Relaxed surfaces of HfZr3 (P6/mmm)

Miller indices refer to the conventional cell with roughly a = 10.1 Å, c = 3.1 Å. A slab's termination, or an adsorbate's site, needn't be the most stable one. Unless it was free, the lattice is the bulk crystal's, which may come from another functional.

A (40-41) slab (15 Hf and 45 Zr atoms), relaxed in RPBE:
60
Lattice="10.1356 0 0 5.0678 15.3707 0 0 0 22.8154" pbc="T T F"
Zr 5.068 5.112 7.608
Zr 10.136 5.107 7.627
Zr 7.544 12.802 7.61
Zr 12.727 12.802 7.61
Zr 10.136 0.336 8.021
Zr 5.068 0.396 8.018
Hf 2.536 2.696 8.045
Hf 7.6 2.696 8.045
Zr 7.593 8.018 8.024
Zr 12.678 8.018 8.024
Hf 5.068 10.373 8.038
Zr 10.136 10.36 7.979
Zr 5.068 7.481 9.42
Zr 10.136 7.489 9.406
Zr 7.589 15.196 9.404
Zr 12.682 15.196 9.404
Zr 10.136 12.994 9.505
Hf 2.538 5.302 9.57
Hf 7.597 5.302 9.57
Hf 5.068 12.983 9.577
Zr 5.068 3.149 9.798
Zr 10.136 3.111 9.805
Zr 7.594 10.784 9.785
Zr 12.677 10.784 9.785
Zr 10.136 10.027 11.135
Zr 2.538 2.359 11.182
Zr 7.598 2.359 11.182
Zr 5.068 10.034 11.166
Zr 5.068 0.166 11.408
Hf 10.136 0.166 11.408
Hf 7.602 7.852 11.408
Hf 12.669 7.852 11.408
Zr 10.136 5.67 11.65
Zr 7.605 13.344 11.634
Zr 12.666 13.344 11.634
Zr 5.068 5.676 11.681
Zr 2.526 4.92 13.03
Zr 7.609 4.92 13.03
Zr 5.068 12.593 13.011
Zr 10.136 12.555 13.017
Hf 10.136 2.72 13.238
Hf 7.606 10.402 13.245
Hf 12.665 10.402 13.245
Zr 5.068 2.71 13.31
Zr 2.521 0.508 13.412
Zr 7.614 0.508 13.412
Zr 5.068 8.215 13.41
Zr 10.136 8.222 13.396
Zr 5.068 5.344 14.836
Hf 10.136 5.331 14.777
Zr 7.61 7.686 14.792
Zr 12.661 7.686 14.792
Hf 7.604 13.008 14.77
Hf 12.668 13.008 14.77
Zr 10.136 15.307 14.797
Zr 5.068 15.367 14.795
Zr 2.476 2.901 15.206
Zr 7.659 2.901 15.206
Zr 5.068 10.597 15.189
Zr 10.136 10.591 15.207

A (40-41) slab with H added as an adsorbate (1 H, 15 Hf and 45 Zr atoms), relaxed in RPBE with the first 32 atoms held:
61
Lattice="10.1356 0 0 5.0678 15.3707 0 0 0 22.8154" pbc="T T F"
Zr 5.068 5.112 6.358
Zr 10.136 5.107 6.377
Zr 7.544 12.802 6.36
Zr 12.727 12.802 6.36
Zr 10.136 10.36 6.729
Zr 10.136 0.336 6.771
Zr 5.068 0.396 6.768
Hf 2.536 2.696 6.795
Hf 7.6 2.696 6.795
Zr 7.593 8.018 6.774
Zr 12.678 8.018 6.774
Hf 5.068 10.373 6.788
Zr 5.068 7.481 8.17
Zr 10.136 7.489 8.156
Zr 7.589 15.196 8.154
Zr 12.682 15.196 8.154
Hf 2.538 5.302 8.32
Hf 7.597 5.302 8.32
Hf 5.068 12.983 8.327
Zr 10.136 12.994 8.255
Zr 5.068 3.149 8.548
Zr 7.594 10.784 8.535
Zr 12.677 10.784 8.535
Zr 10.136 3.111 8.555
Zr 2.538 2.359 9.932
Zr 7.598 2.359 9.932
Zr 5.068 10.034 9.916
Zr 10.136 10.027 9.885
Zr 5.068 0.166 10.158
Hf 10.136 0.166 10.158
Hf 7.602 7.852 10.158
Hf 12.669 7.852 10.158
Zr 5.087 5.655 10.447
Zr 10.097 5.676 10.387
Zr 7.619 13.345 10.391
Zr 12.655 13.355 10.397
Zr 2.492 4.985 11.719
Zr 7.592 4.896 11.83
Zr 10.138 12.493 11.762
Zr 5.072 12.598 11.756
Hf 10.138 2.733 11.947
Hf 7.607 10.395 11.995
Hf 12.673 10.401 11.99
Zr 5.074 8.216 12.137
Zr 10.149 8.227 12.14
Zr 2.52 0.511 12.184
Zr 7.615 0.53 12.195
Zr 5.065 2.675 12.158
Zr 0.005 0.011 13.526
Hf 10.134 5.328 13.516
Zr 2.543 7.695 13.544
Zr 7.61 7.68 13.534
Hf 7.608 12.986 13.523
Hf 12.672 12.992 13.523
Zr 10.134 15.157 13.482
Zr 5.011 5.34 13.604
Zr 2.442 2.982 13.935
Zr 5.069 10.589 13.931
Zr 7.805 2.911 14.006
Zr 10.145 10.569 13.973
H 4.552 3.337 14.147

A (40-41) slab with H added as an adsorbate (1 H, 15 Hf and 45 Zr atoms), relaxed in RPBE with the first 32 atoms held:
61
Lattice="10.1356 0 0 5.0678 15.3707 0 0 0 22.8154" pbc="T T F"
Zr 5.068 5.112 6.358
Zr 10.136 5.107 6.377
Zr 7.544 12.802 6.36
Zr 12.727 12.802 6.36
Zr 10.136 10.36 6.729
Zr 10.136 0.336 6.771
Zr 5.068 0.396 6.768
Hf 2.536 2.696 6.795
Hf 7.6 2.696 6.795
Zr 7.593 8.018 6.774
Zr 12.678 8.018 6.774
Hf 5.068 10.373 6.788
Zr 5.068 7.481 8.17
Zr 10.136 7.489 8.156
Zr 7.589 15.196 8.154
Zr 12.682 15.196 8.154
Hf 2.538 5.302 8.32
Hf 7.597 5.302 8.32
Hf 5.068 12.983 8.327
Zr 10.136 12.994 8.255
Zr 5.068 3.149 8.548
Zr 7.594 10.784 8.535
Zr 12.677 10.784 8.535
Zr 10.136 3.111 8.555
Zr 2.538 2.359 9.932
Zr 7.598 2.359 9.932
Zr 5.068 10.034 9.916
Zr 10.136 10.027 9.885
Zr 5.068 0.166 10.158
Hf 10.136 0.166 10.158
Hf 7.602 7.852 10.158
Hf 12.669 7.852 10.158
Zr 5.044 5.683 10.422
Zr 10.142 5.653 10.399
Zr 7.597 13.353 10.393
Zr 12.675 13.354 10.393
Zr 7.58 4.973 11.738
Zr 5.068 12.535 11.744
Zr 2.519 4.926 11.801
Zr 10.138 12.556 11.77
Zr 5.069 2.719 12.043
Hf 7.61 10.399 11.99
Hf 12.665 10.397 11.993
Hf 10.141 2.684 12.061
Zr 10.138 8.224 12.119
Zr 2.523 0.521 12.194
Zr 7.616 0.521 12.203
Zr 5.075 8.217 12.162
Hf 10.102 5.346 13.522
Zr 12.653 7.69 13.546
Hf 7.6 12.991 13.523
Hf 12.674 12.991 13.523
Zr 5.071 15.203 13.475
Zr 10.133 15.323 13.546
Zr 5.061 5.34 13.583
Zr 7.623 7.696 13.552
Zr 7.647 3.001 13.949
Zr 2.556 2.931 13.982
Zr 5.073 10.588 13.952
Zr 10.137 10.57 13.951
H 9.878 3.315 14.093

A (40-41) slab with OH added as an adsorbate (1 H, 15 Hf, 1 O and 45 Zr atoms), relaxed in RPBE with the first 32 atoms held:
62
Lattice="10.1356 0 0 5.0678 15.3707 0 0 0 22.8154" pbc="T T F"
Zr 5.068 5.112 6.358
Zr 10.136 5.107 6.377
Zr 7.544 12.802 6.36
Zr 12.727 12.802 6.36
Zr 10.136 10.36 6.729
Zr 10.136 0.336 6.771
Zr 5.068 0.396 6.768
Hf 2.536 2.696 6.795
Hf 7.6 2.696 6.795
Zr 7.593 8.018 6.774
Zr 12.678 8.018 6.774
Hf 5.068 10.373 6.788
Zr 5.068 7.481 8.17
Zr 10.136 7.489 8.156
Zr 7.589 15.196 8.154
Zr 12.682 15.196 8.154
Hf 2.538 5.302 8.32
Hf 7.597 5.302 8.32
Hf 5.068 12.983 8.327
Zr 10.136 12.994 8.255
Zr 5.068 3.149 8.548
Zr 7.594 10.784 8.535
Zr 12.677 10.784 8.535
Zr 10.136 3.111 8.555
Zr 2.538 2.359 9.932
Zr 7.598 2.359 9.932
Zr 5.068 10.034 9.916
Zr 10.136 10.027 9.885
Zr 5.068 0.166 10.158
Hf 10.136 0.166 10.158
Hf 7.602 7.852 10.158
Hf 12.669 7.852 10.158
Zr 5.065 5.673 10.431
Zr 10.136 5.683 10.404
Zr 12.671 13.348 10.385
Zr 7.6 13.356 10.389
Zr 2.509 4.915 11.777
Zr 7.621 4.923 11.773
Zr 5.069 12.58 11.756
Zr 10.135 12.558 11.761
Hf 10.138 2.724 11.973
Hf 7.611 10.403 11.993
Hf 12.665 10.414 11.985
Zr 5.033 2.705 12.065
Zr 5.082 8.226 12.144
Zr 2.507 0.537 12.21
Zr 7.596 0.501 12.158
Zr 10.141 8.213 12.151
Zr 2.549 7.679 13.489
Zr 7.616 7.675 13.531
Hf 7.606 13.007 13.522
Hf 12.663 13.008 13.524
Zr 15.184 15.335 13.512
Zr 5.073 5.336 13.557
Zr 10.121 15.307 13.555
Hf 10.176 5.265 13.687
Zr 7.62 2.89 13.925
Zr 5.063 10.601 13.936
Zr 10.138 10.597 13.954
Zr 2.363 3.065 14.109
O 11.148 4.314 15.386
H 11.602 4.928 15.992

A (20-21) slab (12 Hf and 36 Zr atoms), relaxed in RPBE:
48
Lattice="10.1356 0 0 5.0678 10.8098 0 0 0 23.5515" pbc="T T F"
Zr 10.136 7.044 7.541
Zr 2.528 1.586 7.575
Zr 7.607 1.586 7.575
Zr 5.068 7.011 7.562
Zr 10.136 3.76 8.02
Hf 5.068 3.738 8.063
Hf 7.607 9.139 8.077
Hf 12.664 9.139 8.077
Zr 5.068 0.419 8.364
Zr 10.136 0.4 8.354
Zr 7.589 5.836 8.361
Zr 12.682 5.836 8.361
Zr 2.538 3.424 10.076
Zr 7.597 3.424 10.076
Zr 5.068 8.834 10.092
Zr 10.136 8.846 10.097
Hf 2.532 0.127 10.477
Hf 7.604 0.127 10.477
Hf 5.068 5.529 10.47
Zr 10.136 5.531 10.457
Zr 5.068 2.243 10.931
Zr 10.136 2.221 10.922
Zr 7.593 7.652 10.941
Zr 12.678 7.652 10.941
Zr 2.542 5.236 12.611
Zr 7.593 5.236 12.611
Zr 5.068 10.644 12.621
Zr 10.136 10.666 12.63
Hf 2.536 1.951 13.075
Hf 7.6 1.951 13.075
Hf 5.068 7.358 13.081
Zr 10.136 7.356 13.095
Zr 10.136 4.041 13.454
Zr 5.068 4.053 13.46
Zr 7.597 9.464 13.476
Zr 12.674 9.464 13.476
Zr 5.068 1.678 15.198
Zr 10.136 1.659 15.187
Zr 7.589 7.051 15.19
Zr 12.682 7.051 15.19
Hf 2.528 3.748 15.474
Hf 7.607 3.748 15.474
Hf 5.068 9.15 15.489
Zr 10.136 9.127 15.531
Zr 2.54 0.491 15.977
Zr 7.596 0.491 15.977
Zr 10.136 5.843 16.01
Zr 5.068 5.877 15.99

A (20-21) slab with H added as an adsorbate (1 H, 12 Hf and 36 Zr atoms), relaxed in RPBE with the first 24 atoms held:
49
Lattice="10.1356 0 0 5.0678 10.8098 0 0 0 23.5515" pbc="T T F"
Zr 2.528 1.586 6.325
Zr 7.607 1.586 6.325
Zr 5.068 7.011 6.312
Zr 10.136 7.044 6.291
Hf 5.068 3.738 6.813
Zr 10.136 3.76 6.77
Hf 7.607 9.139 6.827
Hf 12.664 9.139 6.827
Zr 5.068 0.419 7.114
Zr 10.136 0.4 7.104
Zr 7.589 5.836 7.111
Zr 12.682 5.836 7.111
Zr 2.538 3.424 8.826
Zr 7.597 3.424 8.826
Zr 5.068 8.834 8.842
Zr 10.136 8.846 8.847
Hf 2.532 0.127 9.227
Hf 7.604 0.127 9.227
Hf 5.068 5.529 9.22
Zr 10.136 5.531 9.207
Zr 5.068 2.243 9.681
Zr 10.136 2.221 9.672
Zr 7.593 7.652 9.691
Zr 12.678 7.652 9.691
Zr 2.552 5.231 11.364
Zr 7.607 5.248 11.371
Zr 5.064 10.647 11.374
Zr 10.138 10.661 11.373
Hf 2.545 1.943 11.826
Hf 7.606 1.953 11.832
Hf 5.051 7.36 11.825
Zr 10.13 7.351 11.844
Zr 10.158 4.039 12.205
Zr 5.085 4.056 12.207
Zr 7.598 9.456 12.23
Zr 12.665 9.454 12.227
Zr 5.091 1.658 13.931
Zr 10.152 1.689 13.938
Zr 12.661 7.041 13.949
Zr 7.593 7.078 13.999
Hf 2.589 3.731 14.224
Hf 7.612 3.762 14.219
Hf 5.054 9.139 14.227
Zr 10.107 9.107 14.316
Zr 2.542 0.488 14.738
Zr 7.611 0.478 14.73
Zr 10.108 5.841 14.765
Zr 5.065 5.883 14.755
H 9.115 7.566 15.448

A (20-21) slab with OH added as an adsorbate (1 H, 12 Hf, 1 O and 36 Zr atoms), relaxed in RPBE with the first 24 atoms held:
50
Lattice="10.1356 0 0 5.0678 10.8098 0 0 0 23.5515" pbc="T T F"
Zr 2.528 1.586 6.325
Zr 7.607 1.586 6.325
Zr 5.068 7.011 6.312
Zr 10.136 7.044 6.291
Hf 5.068 3.738 6.813
Zr 10.136 3.76 6.77
Hf 7.607 9.139 6.827
Hf 12.664 9.139 6.827
Zr 5.068 0.419 7.114
Zr 10.136 0.4 7.104
Zr 7.589 5.836 7.111
Zr 12.682 5.836 7.111
Zr 2.538 3.424 8.826
Zr 7.597 3.424 8.826
Zr 5.068 8.834 8.842
Zr 10.136 8.846 8.847
Hf 2.532 0.127 9.227
Hf 7.604 0.127 9.227
Hf 5.068 5.529 9.22
Zr 10.136 5.531 9.207
Zr 5.068 2.243 9.681
Zr 10.136 2.221 9.672
Zr 7.593 7.652 9.691
Zr 12.678 7.652 9.691
Zr 2.555 5.232 11.351
Zr 7.598 5.252 11.375
Zr 5.065 10.656 11.375
Zr 10.135 10.664 11.374
Hf 2.544 1.946 11.819
Hf 7.602 1.957 11.826
Hf 5.059 7.363 11.821
Zr 10.122 7.347 11.88
Zr 10.151 4.038 12.198
Zr 5.083 4.06 12.204
Zr 7.6 9.463 12.25
Zr 12.663 9.457 12.219
Zr 5.09 1.657 13.939
Zr 10.151 1.718 13.945
Zr 12.686 7.047 13.904
Zr 7.576 7.073 14.021
Hf 2.584 3.738 14.209
Hf 7.612 3.762 14.22
Hf 5.057 9.145 14.219
Zr 10.123 9.143 14.345
Zr 2.533 0.518 14.731
Zr 7.627 0.49 14.717
Zr 5.067 5.888 14.748
Zr 10.112 5.763 14.798
O 9.177 7.592 15.705
H 8.836 7.738 16.603

A (20-21) slab with OH added as an adsorbate (1 H, 12 Hf, 1 O and 36 Zr atoms), relaxed in RPBE with the first 24 atoms held:
50
Lattice="10.1356 0 0 5.0678 10.8098 0 0 0 23.5515" pbc="T T F"
Zr 2.528 1.586 6.325
Zr 7.607 1.586 6.325
Zr 5.068 7.011 6.312
Zr 10.136 7.044 6.291
Hf 5.068 3.738 6.813
Zr 10.136 3.76 6.77
Hf 7.607 9.139 6.827
Hf 12.664 9.139 6.827
Zr 5.068 0.419 7.114
Zr 10.136 0.4 7.104
Zr 7.589 5.836 7.111
Zr 12.682 5.836 7.111
Zr 2.538 3.424 8.826
Zr 7.597 3.424 8.826
Zr 5.068 8.834 8.842
Zr 10.136 8.846 8.847
Hf 2.532 0.127 9.227
Hf 7.604 0.127 9.227
Hf 5.068 5.529 9.22
Zr 10.136 5.531 9.207
Zr 5.068 2.243 9.681
Zr 10.136 2.221 9.672
Zr 7.593 7.652 9.691
Zr 12.678 7.652 9.691
Zr 7.604 5.227 11.346
Zr 2.544 5.251 11.373
Zr 5.067 10.643 11.37
Zr 10.134 10.676 11.387
Hf 7.608 1.947 11.818
Hf 2.535 1.957 11.827
Zr 10.128 7.362 11.833
Hf 5.055 7.346 11.866
Zr 10.149 4.046 12.201
Zr 5.081 4.053 12.204
Zr 7.587 9.458 12.223
Zr 12.681 9.459 12.248
Zr 10.154 1.636 13.939
Zr 7.612 7.032 13.885
Zr 5.082 1.739 13.956
Zr 12.669 7.06 14.01
Hf 7.661 3.734 14.21
Hf 2.54 3.76 14.225
Zr 10.126 9.126 14.253
Hf 5.062 9.153 14.301
Zr 2.567 0.492 14.716
Zr 7.585 0.518 14.726
Zr 5.062 5.798 14.779
Zr 10.144 5.85 14.769
O 4.159 7.662 15.687
H 3.826 7.829 16.584
